Relaxed crystal structures

CoPd (P-6m2), relaxed in OFR2:
{"group": "P-6m2", "cell": {"a": 2.653, "c": 4.22}, "sites": [["Co", "1a", 0, 0, 0], ["Pd", "1d", "1/3", "2/3", 0.5]]}
